Relaxed crystal structures

Mg3VO4 (R-3m), relaxed in r2SCAN+U:
{"group": "R-3m", "cell": {"a": 2.98, "c": 29.568}, "sites": [["V", "3a", 0, 0, 0], ["Mg", "3b", 0, 0, 0.5], ["Mg", "6c", 0, 0, 0.2487], ["O", "6c", 0, 0, 0.3778], ["O", "6c", 0, 0, 0.1257]]}

LaRu3V2O14 (C2), relaxed in r2SCAN+U:
{"group": "C2", "cell": {"a": 11.928, "b": 7.202, "c": 6.93, "beta": 122.78}, "sites": [["La", "2a", 0, 0, 0], ["Ru", "2b", 0, 0.9825, 0.5], ["Ru", "4c", 0.2497, 0.7333, 0.9991], ["V", "4c", 0.1835, 0.4876, 0.3186], ["O", "4c", 0.0765, 0.1702, 0.7395], ["O", "4c", 0.088, 0.8041, 0.7302], ["O", "4c", 0.0912, 0.4926, 0.4147], ["O", "4c", 0.1469, 0.9895, 0.446], ["O", "4c", 0.1496, 0.2825, 0.1512], ["O", "4c", 0.1525, 0.6926, 0.1516], ["O", "4c", 0.2304, 0.4857, 0.9044]]}

LaV2Sb3O14 (R-3m), no spin, relaxed in r2SCAN+U:
{"group": "R-3m", "cell": {"a": 7.304, "c": 16.949}, "sites": [["La", "3a", 0, 0, 0], ["V", "6c", 0, 0, 0.3195], ["Sb", "9d", 0.5, 0, 0.5], ["O", "6c", 0, 0, 0.4115], ["O", "18h", 0.1223, 0.8777, 0.1345], ["O", "18h", 0.1317, 0.8683, 0.7177]]}

V3Si2O5(OH)4 (P31m), relaxed in r2SCAN+U:
{"group": "P31m", "cell": {"a": 5.355, "c": 7.458}, "sites": [["V", "3c", 0.3329, 0, 0.464], ["Si", "2b", "1/3", "2/3", 0.0851], ["O", "2b", "1/3", "2/3", 0.2993], ["O", "3c", 0.5108, 0, 0.0067], ["O", "3c", 0.6665, 0, 0.6103], ["O", "1a", 0, 0, 0.3075], ["H", "3c", 0.6577, 0, 0.7391], ["H", "1a", 0, 0, 0.1788]]}

Li2Al2VO5 (R3m), relaxed in r2SCAN+U:
{"group": "R3m", "cell": {"a": 2.835, "c": 36.672}, "sites": [["V", "3a", 0, 0, 0], ["Li", "3a", 0, 0, 0.3968], ["Li", "3a", 0, 0, 0.1926], ["Al", "3a", 0, 0, 0.7975], ["Al", "3a", 0, 0, 0.5932], ["O", "3a", 0, 0, 0.699], ["O", "3a", 0, 0, 0.1053], ["O", "3a", 0, 0, 0.4937], ["O", "3a", 0, 0, 0.9011], ["O", "3a", 0, 0, 0.2889]]}

CaMg3VO5 (R3m), relaxed in r2SCAN+U:
{"group": "R3m", "cell": {"a": 3.069, "c": 37.736}, "sites": [["V", "3a", 0, 0, 0], ["Ca", "3a", 0, 0, 0.4037], ["Mg", "3a", 0, 0, 0.8074], ["Mg", "3a", 0, 0, 0.2044], ["Mg", "3a", 0, 0, 0.6014], ["O", "3a", 0, 0, 0.6988], ["O", "3a", 0, 0, 0.1094], ["O", "3a", 0, 0, 0.5061], ["O", "3a", 0, 0, 0.9031], ["O", "3a", 0, 0, 0.2993]]}

Mg4VO5 (R-3m), relaxed in HSE06:
{"group": "R-3m", "cell": {"a": 2.974, "c": 36.787}, "sites": [["V", "3a", 0, 0, 0], ["Mg", "6c", 0, 0, 0.4011], ["Mg", "6c", 0, 0, 0.1996], ["O", "6c", 0, 0, 0.2978], ["O", "6c", 0, 0, 0.1008], ["O", "3b", 0, 0, 0.5]]}

Mg4VO5 (C2/m), relaxed in r2SCAN+U:
{"group": "C2/m", "cell": {"a": 9.949, "b": 2.974, "c": 7.351, "beta": 119.54}, "sites": [["V", "2a", 0, 0, 0], ["Mg", "4i", 0.2009, 0, 0.7987], ["Mg", "4i", 0.401, 0, 0.5999], ["O", "2c", 0, 0, 0.5], ["O", "4i", 0.2021, 0, 0.3047], ["O", "4i", 0.3961, 0, 0.1046]]}
